Relaxed structures from a DFT study of Cl on Bi's site in free-standing monolayer BiOCl

They can include metastable forms and reference structures, such as a clean host or a free molecule. Learned potentials proposed many of the starting structures, and made any amorphous part.

A slab (Bi49Cl51O50, charge +2), relaxed in rev-vdW-DF2:
150
Lattice="19.3842 0 0 0 19.3842 0 0 0 21" pbc="T T F"
Cl 0 3.903 7.708
Cl 3.77 15.592 7.814
Cl 15.616 15.593 7.814
Cl -0.001 0.016 7.925
Cl 3.853 3.846 7.873
Cl 15.532 3.846 7.873
Cl 7.773 7.737 7.94
Cl 11.612 7.738 7.94
Cl 0 7.811 7.902
Cl 3.915 7.785 7.912
Cl 15.47 7.785 7.912
Cl 0 11.596 7.931
Cl 3.887 11.633 7.932
Cl 15.498 11.634 7.932
Cl 0 15.552 7.9
Cl 7.745 3.817 7.953
Cl 11.64 3.817 7.953
Cl 7.761 11.675 7.954
Cl 11.625 11.676 7.954
Cl 7.741 15.559 7.958
Cl 11.645 15.559 7.958
Cl 3.774 19.299 7.951
Cl 15.611 19.3 7.951
Cl 7.726 19.366 7.969
Cl 11.66 19.367 7.969
Bi 1.864 2.164 9.15
Bi 17.521 2.165 9.149
Bi 2.107 17.239 9.082
Bi 17.279 17.239 9.082
Bi 5.781 1.927 9.345
Bi 9.692 1.938 9.317
Bi 13.604 1.927 9.345
Bi 5.814 5.815 9.312
Bi 9.693 5.808 9.297
Bi 13.571 5.814 9.312
Bi 1.955 5.911 9.293
Bi 17.429 5.911 9.293
Bi 1.955 9.686 9.304
Bi 5.834 9.686 9.307
Bi 9.693 9.698 9.317
Bi 13.551 9.686 9.307
Bi 17.429 9.686 9.304
Bi 1.931 13.469 9.349
Bi 17.453 13.469 9.349
Bi 9.692 13.578 9.323
Bi 9.693 17.439 9.331
Bi 5.824 13.559 9.356
Bi 13.56 13.559 9.356
Bi 5.857 17.476 9.358
Bi 13.528 17.476 9.358
O 0 2.275 10.332
O 2 3.96 10.51
O 17.385 3.96 10.51
O 0 5.845 10.533
O 1.913 15.469 10.537
O 17.472 15.47 10.538
O 9.693 0.003 10.63
O 3.748 1.837 10.58
O 15.637 1.837 10.58
O 7.734 1.917 10.606
O 11.651 1.917 10.606
O 5.778 3.83 10.581
O 13.607 3.831 10.581
O 9.693 3.856 10.61
O 7.746 5.781 10.592
O 11.639 5.781 10.592
O 3.895 5.863 10.57
O 15.489 5.863 10.57
O 9.693 7.73 10.582
O 1.956 7.77 10.598
O 5.854 7.753 10.583
O 13.531 7.754 10.583
O 17.429 7.771 10.598
O 0 9.666 10.586
O 3.911 9.695 10.591
O 7.775 9.7 10.611
O 11.611 9.7 10.611
O 15.474 9.695 10.591
O 1.945 11.59 10.623
O 5.837 11.64 10.604
O 13.548 11.64 10.604
O 17.44 11.59 10.624
O 9.693 11.66 10.603
O 0 13.487 10.629
O 3.862 13.542 10.593
O 15.524 13.543 10.593
O 7.741 13.596 10.612
O 11.645 13.596 10.612
O 5.784 15.547 10.598
O 9.693 15.52 10.63
O 13.602 15.548 10.598
O 3.771 17.507 10.569
O 7.751 17.467 10.626
O 11.634 17.467 10.626
O 15.614 17.508 10.57
O 0.002 17.402 10.679
O 5.791 19.382 10.68
O 13.595 19.382 10.68
O 1.27 0.015 10.859
O 18.119 0.016 10.862
Cl 0.002 18.799 11.415
Bi 7.79 0.011 11.918
Bi 11.594 0.011 11.918
Bi 0 3.813 11.852
Bi 3.805 3.87 11.879
Bi 7.746 3.884 11.863
Bi 11.639 3.883 11.863
Bi 15.579 3.87 11.879
Bi 0 7.713 11.874
Bi 3.906 7.745 11.886
Bi 7.761 7.749 11.881
Bi 11.624 7.749 11.881
Bi 15.478 7.745 11.886
Bi 0 11.514 11.916
Bi 3.911 11.611 11.886
Bi 7.767 11.624 11.904
Bi 11.618 11.624 11.904
Bi 15.474 11.611 11.886
Bi 3.805 15.548 11.894
Bi 7.739 15.499 11.897
Bi 11.645 15.499 11.897
Bi 15.578 15.548 11.894
Bi 3.944 0.045 11.992
Bi 15.44 0.045 11.993
Bi -0.001 15.314 12.024
Cl 1.962 2.112 13.219
Cl 17.422 2.112 13.219
Cl 1.984 5.838 13.219
Cl 5.822 5.807 13.239
Cl 9.693 5.77 13.239
Cl 13.563 5.808 13.239
Cl 17.401 5.838 13.219
Cl 5.686 1.832 13.292
Cl 13.699 1.832 13.292
Cl 9.693 1.93 13.278
Cl 1.944 9.677 13.26
Cl 5.852 9.7 13.257
Cl 9.693 9.697 13.261
Cl 13.534 9.7 13.257
Cl 17.441 9.678 13.26
Cl 1.9 13.567 13.279
Cl 5.806 13.587 13.25
Cl 9.693 13.606 13.26
Cl 13.58 13.588 13.251
Cl 17.486 13.568 13.279
Cl 1.958 17.228 13.283
Cl 17.429 17.23 13.282
Cl 5.706 17.5 13.268
Cl 9.693 17.457 13.282
Cl 13.681 17.501 13.269

A slab (Bi49Cl51O50, charge +1, net moment 1 μB), relaxed in r2SCAN+rVV10:
150
Lattice="19.2536 0 0 0 19.2536 0 0 0 21" pbc="T T F"
Cl 0.149 3.853 7.77
Cl 3.806 15.447 7.752
Cl 15.4 19.104 7.77
Cl 3.848 3.814 7.881
Cl 7.69 3.825 7.924
Cl 11.525 3.857 7.909
Cl 15.353 3.9 7.879
Cl 0.021 7.728 7.904
Cl 3.869 7.723 7.91
Cl 7.69 7.705 7.927
Cl 11.531 7.723 7.915
Cl 15.396 7.729 7.909
Cl 0.016 11.544 7.927
Cl 3.844 11.553 7.921
Cl 7.684 11.57 7.933
Cl 11.549 11.564 7.927
Cl 15.428 11.564 7.924
Cl 0.077 15.433 7.905
Cl 7.701 15.409 7.921
Cl 11.531 15.385 7.911
Cl 15.44 15.406 7.882
Cl 0.006 19.247 7.932
Cl 3.82 19.175 7.904
Cl 7.71 19.237 7.927
Cl 11.526 19.232 7.904
Bi 2.178 17.076 9
Bi 1.848 2.124 9.152
Bi 17.131 17.406 9.153
Bi 5.767 1.927 9.314
Bi 9.627 1.929 9.29
Bi 13.472 1.947 9.293
Bi 17.349 1.905 9.263
Bi 1.925 5.84 9.285
Bi 5.772 5.775 9.308
Bi 9.63 5.781 9.288
Bi 13.477 5.777 9.268
Bi 17.307 5.781 9.293
Bi 1.935 9.61 9.301
Bi 5.78 9.613 9.304
Bi 9.623 9.631 9.302
Bi 13.473 9.624 9.288
Bi 17.325 9.626 9.29
Bi 1.906 13.39 9.319
Bi 5.803 13.451 9.334
Bi 9.64 13.473 9.304
Bi 13.479 13.482 9.309
Bi 17.327 13.486 9.314
Bi 5.864 17.348 9.319
Bi 9.643 17.319 9.301
Bi 13.413 17.329 9.285
O 17.175 0.002 10.38
O 19.251 2.079 10.38
O 15.381 1.958 10.534
O 1.961 3.876 10.499
O 13.457 3.863 10.532
O 17.296 3.873 10.534
O 0.005 5.767 10.527
O 15.391 5.796 10.532
O 1.92 15.414 10.484
O 3.839 17.333 10.484
O 15.377 17.292 10.499
O 13.487 19.248 10.527
O 9.649 0.003 10.567
O 3.819 1.853 10.552
O 7.705 1.915 10.571
O 11.565 1.931 10.552
O 5.764 3.819 10.555
O 9.619 3.851 10.562
O 3.858 5.791 10.557
O 7.693 5.763 10.569
O 11.541 5.786 10.553
O 1.933 7.705 10.572
O 5.787 7.697 10.566
O 9.615 7.704 10.561
O 13.468 7.713 10.553
O 17.322 7.689 10.552
O 3.864 9.629 10.577
O 7.698 9.633 10.58
O 11.549 9.639 10.561
O 15.403 9.634 10.562
O 19.251 9.604 10.567
O 1.921 11.527 10.586
O 17.338 11.549 10.571
O 5.776 11.56 10.579
O 9.621 11.556 10.58
O 13.491 11.561 10.569
O 0.011 13.443 10.604
O 3.837 13.473 10.556
O 7.694 13.478 10.579
O 11.557 13.467 10.566
O 15.435 13.49 10.555
O 5.78 15.417 10.556
O 9.625 15.39 10.577
O 13.463 15.396 10.557
O 17.4 15.434 10.552
O 7.727 17.332 10.586
O 11.549 17.321 10.572
O 5.81 19.242 10.604
O 0.031 17.508 10.673
O 1.747 19.225 10.674
Cl 0.421 18.834 11.332
Bi 11.618 0.014 11.828
Bi 15.514 0.034 11.801
Bi 19.22 3.74 11.801
Bi 3.797 3.823 11.823
Bi 15.416 3.838 11.818
Bi 7.712 3.863 11.814
Bi 11.564 3.863 11.823
Bi 19.24 7.636 11.828
Bi 3.86 7.678 11.849
Bi 7.705 7.7 11.84
Bi 11.555 7.699 11.822
Bi 15.39 7.689 11.823
Bi 3.873 11.536 11.841
Bi 11.554 11.548 11.84
Bi 15.391 11.541 11.814
Bi 3.824 15.43 11.804
Bi 7.718 15.382 11.841
Bi 11.576 15.393 11.849
Bi 15.431 15.457 11.824
Bi 4.004 0.046 11.919
Bi 7.8 0.008 11.852
Bi 7.717 11.537 11.86
Bi 19.246 11.454 11.853
Bi 19.209 15.25 11.919
Cl 1.96 1.963 13.136
Cl 17.294 1.958 13.094
Cl 17.29 17.293 13.135
Cl 5.694 1.822 13.248
Cl 9.632 1.921 13.21
Cl 13.469 1.937 13.187
Cl 1.953 5.768 13.178
Cl 5.77 5.764 13.202
Cl 9.611 5.768 13.201
Cl 13.456 5.797 13.192
Cl 17.316 5.784 13.188
Cl 1.924 9.623 13.215
Cl 5.775 9.641 13.218
Cl 9.618 9.636 13.217
Cl 13.485 9.643 13.201
Cl 17.332 9.622 13.21
Cl 1.883 13.537 13.213
Cl 5.758 13.496 13.205
Cl 9.613 13.479 13.218
Cl 13.49 13.484 13.201
Cl 17.43 13.56 13.247
Cl 2.005 17.247 13.231
Cl 9.631 17.33 13.215
Cl 13.486 17.3 13.177
Cl 5.716 17.37 13.212

A slab (Bi49Cl51O50, charge +1, net moment 1 μB), relaxed in rev-vdW-DF2:
150
Lattice="19.3842 0 0 0 19.3842 0 0 0 21" pbc="T T F"
Cl 3.834 15.55 7.743
Cl 3.861 3.839 7.848
Cl 0.105 3.876 7.782
Cl 15.545 15.523 7.848
Cl 15.508 19.279 7.782
Cl 19.38 0.005 7.873
Cl 7.743 3.851 7.903
Cl 11.606 3.88 7.889
Cl 15.48 3.905 7.863
Cl 0.017 7.78 7.884
Cl 3.89 7.774 7.889
Cl 7.743 7.753 7.906
Cl 11.616 7.768 7.897
Cl 15.504 7.778 7.89
Cl 0.01 11.623 7.903
Cl 3.868 11.629 7.898
Cl 7.74 11.644 7.911
Cl 11.631 11.641 7.906
Cl 15.533 11.641 7.903
Cl 0.07 15.544 7.862
Cl 7.755 15.516 7.898
Cl 11.61 15.494 7.889
Cl 3.84 19.314 7.862
Cl 7.761 19.374 7.903
Cl 11.604 19.368 7.884
Bi 2.168 17.216 8.988
Bi 1.912 2.121 9.137
Bi 17.263 17.472 9.136
Bi 17.46 1.924 9.238
Bi 5.814 1.929 9.306
Bi 9.694 1.94 9.279
Bi 13.564 1.949 9.282
Bi 5.812 5.812 9.297
Bi 9.696 5.815 9.274
Bi 13.574 5.81 9.262
Bi 17.435 5.82 9.283
Bi 1.937 5.879 9.276
Bi 1.945 9.68 9.289
Bi 5.819 9.682 9.288
Bi 9.69 9.694 9.287
Bi 13.569 9.688 9.274
Bi 17.444 9.69 9.279
Bi 1.918 13.488 9.305
Bi 5.833 13.551 9.321
Bi 9.703 13.566 9.287
Bi 13.572 13.572 9.297
Bi 17.456 13.57 9.306
Bi 9.704 17.439 9.289
Bi 13.505 17.447 9.276
Bi 5.896 17.466 9.305
O 0.017 2.06 10.404
O 17.323 19.367 10.403
O 3.825 1.864 10.535
O 15.501 1.953 10.53
O 1.967 3.9 10.499
O 13.556 3.879 10.539
O 17.432 3.883 10.53
O 0.006 5.807 10.541
O 15.505 5.828 10.539
O 1.917 15.527 10.482
O 17.52 15.559 10.536
O 15.484 17.417 10.499
O 3.857 17.467 10.482
O 13.577 19.378 10.541
O 9.711 0.003 10.572
O 7.755 1.927 10.573
O 11.64 1.941 10.559
O 5.801 3.841 10.555
O 9.686 3.876 10.566
O 3.88 5.83 10.556
O 7.744 5.801 10.568
O 11.626 5.819 10.555
O 5.825 7.748 10.566
O 17.443 7.744 10.559
O 1.943 7.759 10.576
O 9.684 7.753 10.563
O 13.565 7.758 10.555
O 3.888 9.694 10.577
O 7.751 9.696 10.578
O 11.632 9.7 10.563
O 15.508 9.698 10.566
O 19.381 9.673 10.572
O 1.931 11.608 10.587
O 5.816 11.638 10.578
O 9.688 11.633 10.578
O 13.583 11.641 10.568
O 17.457 11.628 10.573
O 0.01 13.545 10.608
O 3.857 13.564 10.553
O 7.746 13.568 10.578
O 11.636 13.56 10.566
O 15.543 13.583 10.555
O 5.82 15.527 10.553
O 9.69 15.496 10.577
O 13.554 15.504 10.556
O 11.625 17.441 10.576
O 7.776 17.453 10.587
O 0.033 17.618 10.592
O 1.765 19.35 10.592
O 5.839 19.374 10.608
Cl 0.29 19.093 11.085
Bi 11.681 0.011 11.849
Bi 15.608 0.017 11.825
Bi 3.827 3.845 11.846
Bi 19.367 3.776 11.825
Bi 7.762 3.887 11.834
Bi 11.645 3.886 11.841
Bi 15.53 3.854 11.837
Bi 11.635 7.749 11.838
Bi 15.498 7.739 11.841
Bi 19.373 7.703 11.849
Bi 15.497 11.622 11.834
Bi 3.832 15.553 11.835
Bi 15.54 15.557 11.845
Bi 3.977 0.017 11.931
Bi 7.831 0.007 11.871
Bi 3.887 7.735 11.862
Bi 7.759 7.752 11.854
Bi 3.897 11.622 11.854
Bi 7.767 11.617 11.872
Bi 11.632 11.625 11.854
Bi 19.377 11.553 11.871
Bi 19.368 15.406 11.931
Bi 7.762 15.487 11.854
Bi 11.65 15.497 11.862
Cl 17.398 1.986 13.134
Cl 9.691 1.936 13.236
Cl 13.574 1.945 13.213
Cl 1.995 2 13.164
Cl 1.963 5.799 13.204
Cl 5.806 5.799 13.224
Cl 9.678 5.807 13.224
Cl 13.557 5.827 13.217
Cl 17.44 5.81 13.213
Cl 1.938 9.692 13.239
Cl 5.816 9.703 13.238
Cl 9.687 9.697 13.237
Cl 13.577 9.706 13.224
Cl 17.448 9.692 13.236
Cl 1.894 13.639 13.232
Cl 5.796 13.588 13.225
Cl 9.681 13.568 13.238
Cl 13.585 13.578 13.224
Cl 2.03 17.354 13.198
Cl 9.691 17.446 13.239
Cl 13.585 17.421 13.204
Cl 17.384 17.39 13.164
Cl 5.745 17.49 13.232
Cl 5.724 1.844 13.256
Cl 17.54 13.66 13.257

A slab (Bi49Cl51O50), relaxed in rev-vdW-DF2:
150
Lattice="19.3842 0 0 0 19.3842 0 0 0 21" pbc="T T F"
Cl 0.12 3.935 7.723
Cl 15.448 19.264 7.723
Cl 3.887 3.853 7.839
Cl 15.452 3.932 7.823
Cl 15.531 15.497 7.84
Cl 3.823 15.56 7.756
Cl 19.367 0.016 7.867
Cl 7.739 3.85 7.874
Cl 11.593 3.885 7.852
Cl 0.016 7.786 7.854
Cl 3.894 7.771 7.856
Cl 7.744 7.754 7.866
Cl 11.608 7.776 7.855
Cl 15.499 7.791 7.852
Cl 0.013 11.63 7.876
Cl 3.869 11.627 7.864
Cl 7.744 11.64 7.87
Cl 11.63 11.64 7.866
Cl 15.535 11.645 7.874
Cl 7.756 15.515 7.863
Cl 11.613 15.491 7.855
Cl 0.082 15.553 7.868
Cl 3.83 19.302 7.868
Cl 7.754 19.37 7.876
Cl 11.597 19.368 7.854
Bi 2.149 17.235 9.043
Bi 17.456 1.929 9.229
Bi 1.857 2.098 9.15
Bi 13.563 5.822 9.235
Bi 17.286 17.527 9.15
Bi 5.788 1.922 9.298
Bi 9.685 1.938 9.258
Bi 13.563 1.957 9.254
Bi 5.804 5.805 9.273
Bi 9.686 5.815 9.253
Bi 17.427 5.822 9.254
Bi 1.938 5.858 9.251
Bi 1.944 9.677 9.269
Bi 5.819 9.68 9.265
Bi 9.689 9.696 9.261
Bi 13.569 9.698 9.253
Bi 17.447 9.7 9.259
Bi 1.926 13.495 9.3
Bi 5.837 13.548 9.3
Bi 9.705 13.565 9.265
Bi 13.58 13.581 9.273
Bi 17.463 13.596 9.298
Bi 9.708 17.441 9.269
Bi 13.526 17.446 9.251
Bi 5.889 17.458 9.299
O 17.253 0.007 10.35
O 19.377 2.132 10.35
O 9.708 0.004 10.549
O 13.578 -0.001 10.51
O 3.826 1.856 10.543
O 11.636 1.944 10.532
O 15.473 1.986 10.52
O 5.797 3.841 10.539
O 1.981 3.906 10.493
O 9.681 3.875 10.539
O 13.539 3.897 10.51
O 17.398 3.911 10.52
O 0.002 5.806 10.51
O 3.887 5.832 10.54
O 7.742 5.8 10.547
O 11.614 5.829 10.53
O 15.487 5.845 10.51
O 17.441 7.748 10.532
O 5.827 7.751 10.542
O 9.679 7.756 10.535
O 13.555 7.77 10.53
O 3.888 9.69 10.549
O 11.628 9.705 10.535
O 15.509 9.703 10.54
O 19.381 9.676 10.549
O 13.584 11.642 10.547
O 3.87 13.546 10.536
O 11.633 13.557 10.541
O 15.544 13.588 10.539
O 1.933 15.512 10.503
O 5.839 15.515 10.536
O 9.694 15.496 10.549
O 13.553 15.498 10.54
O 17.528 15.558 10.544
O 15.478 17.403 10.494
O 3.872 17.451 10.503
O 7.75 1.926 10.552
O 1.942 7.757 10.552
O 7.753 9.695 10.551
O 1.933 11.603 10.568
O 5.824 11.631 10.554
O 9.69 11.631 10.551
O 17.458 11.634 10.552
O 0.018 13.551 10.596
O 7.753 13.56 10.554
O 11.627 17.442 10.551
O 7.781 17.451 10.568
O 0.027 17.572 10.62
O 1.812 19.356 10.619
O 5.833 19.367 10.596
Cl 0.369 19.015 11.265
Bi 11.679 0.012 11.818
Bi 15.6 0.037 11.786
Bi 3.824 3.84 11.83
Bi 19.348 3.784 11.786
Bi 7.753 3.88 11.813
Bi 11.637 3.888 11.812
Bi 15.51 3.874 11.817
Bi 3.884 7.731 11.835
Bi 15.496 7.748 11.812
Bi 19.373 7.705 11.819
Bi 7.754 7.75 11.827
Bi 11.629 7.755 11.811
Bi 3.895 11.617 11.833
Bi 7.769 11.616 11.844
Bi 11.634 11.631 11.827
Bi 15.504 11.631 11.813
Bi 3.853 15.531 11.847
Bi 7.767 15.49 11.832
Bi 11.653 15.5 11.835
Bi 15.545 15.561 11.83
Bi 3.95 0.008 11.925
Bi 7.816 0.006 11.85
Bi 19.379 11.568 11.851
Bi 19.376 15.434 11.926
Cl 17.38 2.005 13.114
Cl 5.762 1.863 13.247
Cl 9.692 1.939 13.222
Cl 1.99 1.986 13.16
Cl 13.543 1.963 13.203
Cl 1.971 5.816 13.196
Cl 5.817 5.807 13.216
Cl 9.676 5.812 13.212
Cl 13.534 5.849 13.207
Cl 17.422 5.842 13.203
Cl 1.937 9.684 13.227
Cl 5.826 9.694 13.228
Cl 9.689 9.695 13.225
Cl 13.572 9.708 13.212
Cl 17.445 9.692 13.222
Cl 1.933 13.58 13.223
Cl 5.819 13.565 13.224
Cl 9.69 13.558 13.228
Cl 13.577 13.567 13.216
Cl 17.52 13.621 13.247
Cl 9.7 17.447 13.227
Cl 13.567 17.413 13.196
Cl 17.397 17.393 13.161
Cl 5.804 17.45 13.223
Cl 2.125 17.26 13.277

A slab (Bi49Cl51O50, charge -1, net moment 1 μB), relaxed in r2SCAN+rVV10:
150
Lattice="19.2536 0 0 0 19.2536 0 0 0 21" pbc="T T F"
Cl 0.138 3.919 7.668
Cl 15.297 19.223 7.696
Cl 0 0.017 7.82
Cl 3.866 3.829 7.811
Cl 7.686 3.828 7.823
Cl 11.514 3.865 7.794
Cl 15.343 3.918 7.764
Cl 0.02 7.734 7.797
Cl 3.868 7.716 7.8
Cl 7.695 7.699 7.804
Cl 11.525 7.72 7.79
Cl 15.397 7.736 7.788
Cl 3.855 11.547 7.801
Cl 0.021 11.551 7.81
Cl 7.699 11.563 7.805
Cl 11.539 11.559 7.796
Cl 15.412 11.557 7.802
Cl 0.121 15.427 7.778
Cl 3.828 15.449 7.812
Cl 7.696 15.429 7.816
Cl 11.533 15.396 7.8
Cl 15.385 15.369 7.789
Cl 7.685 19.248 7.842
Cl 11.521 19.25 7.803
Cl 3.829 19.229 7.887
Bi 9.622 1.926 9.211
Bi 13.488 1.935 9.188
Bi 17.34 1.908 9.173
Bi 1.846 2.068 9.154
Bi 1.929 5.815 9.206
Bi 5.769 5.769 9.227
Bi 9.622 5.778 9.2
Bi 13.472 5.783 9.18
Bi 17.313 5.784 9.199
Bi 1.928 9.624 9.215
Bi 5.782 9.626 9.211
Bi 9.623 9.632 9.198
Bi 13.475 9.636 9.195
Bi 17.334 9.636 9.202
Bi 1.94 13.429 9.241
Bi 5.784 13.478 9.24
Bi 9.633 13.482 9.204
Bi 13.486 13.491 9.199
Bi 17.331 13.493 9.232
Bi 1.965 17.185 9.159
Bi 9.637 17.333 9.214
Bi 13.49 17.34 9.191
Bi 17.307 17.399 9.186
Bi 5.741 1.909 9.261
Bi 5.785 17.338 9.267
O 17.155 0.025 10.283
O 19.233 2.172 10.263
O 13.497 0.006 10.44
O 13.454 3.88 10.44
O 0.003 5.774 10.441
O 15.382 5.816 10.436
O 0.003 17.18 10.355
O 9.646 0.006 10.482
O 3.821 1.865 10.526
O 7.706 1.916 10.496
O 11.56 1.933 10.463
O 15.375 1.981 10.451
O 5.768 3.833 10.484
O 1.98 3.886 10.45
O 9.619 3.853 10.471
O 17.271 3.903 10.456
O 3.865 5.806 10.478
O 7.696 5.767 10.481
O 11.536 5.792 10.457
O 1.928 7.714 10.48
O 5.793 7.707 10.474
O 9.616 7.705 10.459
O 13.462 7.723 10.457
O 17.326 7.701 10.456
O 3.864 9.628 10.471
O 7.709 9.629 10.475
O 11.542 9.636 10.456
O 15.405 9.637 10.457
O 19.248 9.626 10.474
O 1.924 11.534 10.491
O 5.799 11.549 10.479
O 9.625 11.558 10.465
O 13.476 11.553 10.466
O 17.334 11.563 10.471
O 3.865 13.432 10.473
O 0.014 13.485 10.49
O 7.706 13.479 10.482
O 11.549 13.475 10.463
O 15.406 13.471 10.46
O 1.97 15.383 10.481
O 5.804 15.413 10.478
O 9.629 15.404 10.473
O 13.471 15.392 10.462
O 17.326 15.387 10.483
O 7.722 17.343 10.5
O 11.561 17.33 10.47
O 15.393 17.295 10.453
O 3.832 17.362 10.531
O 5.786 19.248 10.561
O 1.791 0.011 10.659
Cl 0.486 19.08 11.626
Bi 11.613 0.008 11.726
Bi 15.515 0.031 11.693
Bi 19.204 3.783 11.706
Bi 7.706 3.855 11.735
Bi 11.565 3.858 11.722
Bi 15.402 3.854 11.726
Bi 3.859 7.695 11.747
Bi 7.705 7.706 11.74
Bi 11.549 7.706 11.721
Bi 15.392 7.704 11.719
Bi 19.246 7.68 11.73
Bi 3.867 11.55 11.75
Bi 7.714 11.547 11.746
Bi 11.553 11.559 11.727
Bi 15.397 11.558 11.727
Bi 7.715 15.398 11.74
Bi 11.573 15.409 11.732
Bi 15.418 15.432 11.737
Bi 7.77 0.005 11.77
Bi 3.812 3.833 11.768
Bi 19.25 11.547 11.75
Bi 3.829 15.421 11.812
Bi 19.227 15.433 11.767
Bi 3.942 0.008 11.862
Cl 17.279 2.002 13.039
Cl 17.331 17.312 13.041
Cl 9.642 1.934 13.144
Cl 13.454 1.957 13.12
Cl 1.955 5.809 13.118
Cl 5.791 5.792 13.145
Cl 9.62 5.78 13.133
Cl 13.445 5.82 13.125
Cl 17.303 5.815 13.122
Cl 1.916 9.621 13.137
Cl 5.803 9.625 13.148
Cl 9.63 9.629 13.139
Cl 13.471 9.637 13.127
Cl 17.326 9.629 13.125
Cl 1.962 13.429 13.128
Cl 9.634 13.473 13.139
Cl 13.466 13.46 13.131
Cl 17.337 13.472 13.144
Cl 9.65 17.332 13.146
Cl 13.467 17.31 13.12
Cl 5.764 1.89 13.185
Cl 2.002 2.07 13.165
Cl 5.807 13.45 13.155
Cl 5.798 17.336 13.171
Cl 2.184 17.015 13.332

A slab (Bi49Cl51O50, charge -1, net moment 1 μB), relaxed in rev-vdW-DF2:
150
Lattice="19.3842 0 0 0 19.3842 0 0 0 21" pbc="T T F"
Cl 0.139 3.955 7.649
Cl 15.451 3.938 7.748
Cl 15.395 19.358 7.686
Cl 0.011 0.009 7.805
Cl 3.891 3.85 7.794
Cl 7.735 3.851 7.809
Cl 11.59 3.886 7.777
Cl 7.744 7.744 7.789
Cl 0.02 7.781 7.781
Cl 3.892 7.758 7.785
Cl 11.603 7.766 7.774
Cl 15.502 7.783 7.771
Cl 0.021 11.625 7.794
Cl 3.881 11.621 7.787
Cl 7.749 11.635 7.79
Cl 11.616 11.631 7.78
Cl 15.516 11.629 7.787
Cl 0.127 15.525 7.755
Cl 7.745 15.528 7.802
Cl 11.612 15.497 7.785
Cl 15.489 15.469 7.777
Cl 3.856 15.55 7.801
Cl 7.733 19.377 7.826
Cl 11.597 19.378 7.788
Cl 3.855 19.36 7.874
Bi 1.866 2.073 9.147
Bi 9.687 1.934 9.204
Bi 13.579 1.94 9.18
Bi 17.453 1.915 9.166
Bi 1.94 5.847 9.196
Bi 5.808 5.805 9.22
Bi 9.685 5.81 9.193
Bi 13.56 5.818 9.173
Bi 17.427 5.819 9.188
Bi 1.939 9.686 9.209
Bi 5.819 9.687 9.206
Bi 9.686 9.692 9.192
Bi 13.565 9.697 9.188
Bi 17.45 9.697 9.195
Bi 1.951 13.519 9.233
Bi 5.821 13.565 9.232
Bi 9.697 13.569 9.198
Bi 13.576 13.578 9.192
Bi 17.446 13.578 9.226
Bi 1.958 17.305 9.167
Bi 9.701 17.447 9.207
Bi 13.586 17.452 9.187
Bi 17.437 17.506 9.192
Bi 5.779 1.913 9.255
Bi 5.817 17.449 9.259
O 17.289 0.021 10.302
O 19.366 2.183 10.263
O 13.544 3.9 10.447
O 0.001 5.806 10.449
O 15.486 5.85 10.443
O 0.004 17.287 10.366
O 9.711 0.001 10.49
O 13.59 0.003 10.452
O 3.842 1.871 10.533
O 7.756 1.925 10.503
O 11.637 1.941 10.47
O 15.482 1.988 10.458
O 1.994 3.908 10.46
O 5.802 3.853 10.495
O 9.684 3.874 10.479
O 17.387 3.921 10.46
O 3.891 5.837 10.488
O 7.746 5.8 10.488
O 11.615 5.825 10.464
O 17.443 7.749 10.463
O 1.939 7.76 10.488
O 5.83 7.754 10.482
O 9.679 7.751 10.468
O 13.552 7.769 10.464
O 3.888 9.687 10.479
O 7.759 9.689 10.484
O 11.619 9.696 10.465
O 15.508 9.696 10.464
O 19.379 9.687 10.482
O 1.937 11.608 10.5
O 5.837 11.622 10.488
O 9.688 11.631 10.473
O 13.565 11.626 10.474
O 17.45 11.636 10.48
O 3.89 13.521 10.485
O 0.012 13.573 10.497
O 7.757 13.566 10.49
O 11.627 13.562 10.472
O 15.509 13.556 10.47
O 1.983 15.48 10.494
O 5.837 15.514 10.489
O 9.694 15.504 10.481
O 13.563 15.493 10.471
O 17.438 15.488 10.493
O 11.639 17.444 10.478
O 15.499 17.411 10.467
O 3.856 17.48 10.543
O 7.773 17.455 10.508
O 5.827 19.374 10.569
O 1.805 0.013 10.681
Bi 11.69 0.003 11.749
Bi 15.622 0.024 11.716
Bi 19.333 3.811 11.72
Bi 11.643 3.878 11.744
Bi 15.504 3.876 11.749
Bi 11.626 7.753 11.744
Bi 15.495 7.751 11.741
Cl 0.501 19.259 11.68
Bi 7.821 -0.002 11.793
Bi 3.843 3.858 11.786
Bi 7.759 3.874 11.76
Bi 3.882 7.743 11.77
Bi 19.375 7.73 11.753
Bi 7.756 7.752 11.764
Bi 3.89 11.622 11.774
Bi 7.765 11.622 11.769
Bi 11.63 11.632 11.751
Bi 15.5 11.631 11.752
Bi 19.38 11.625 11.774
Bi 3.858 15.514 11.833
Bi 7.768 15.499 11.763
Bi 11.651 15.51 11.755
Bi 15.52 15.53 11.766
Bi 19.359 15.542 11.789
Bi 3.97 19.378 11.889
Cl 17.382 2.027 13.083
Cl 17.431 17.407 13.088
Cl 5.806 1.901 13.218
Cl 9.703 1.944 13.176
Cl 13.542 1.97 13.151
Cl 2.013 2.073 13.211
Cl 1.965 5.841 13.151
Cl 5.825 5.822 13.177
Cl 9.683 5.814 13.164
Cl 13.537 5.854 13.156
Cl 17.42 5.851 13.151
Cl 1.929 9.678 13.169
Cl 5.839 9.682 13.179
Cl 9.692 9.688 13.17
Cl 13.561 9.695 13.158
Cl 17.444 9.687 13.156
Cl 1.977 13.509 13.163
Cl 5.844 13.538 13.187
Cl 13.556 13.544 13.164
Cl 9.698 13.559 13.17
Cl 17.449 13.55 13.175
Cl 9.713 17.444 13.178
Cl 13.554 17.422 13.154
Cl 5.843 17.454 13.206
Cl 2.196 17.138 13.351
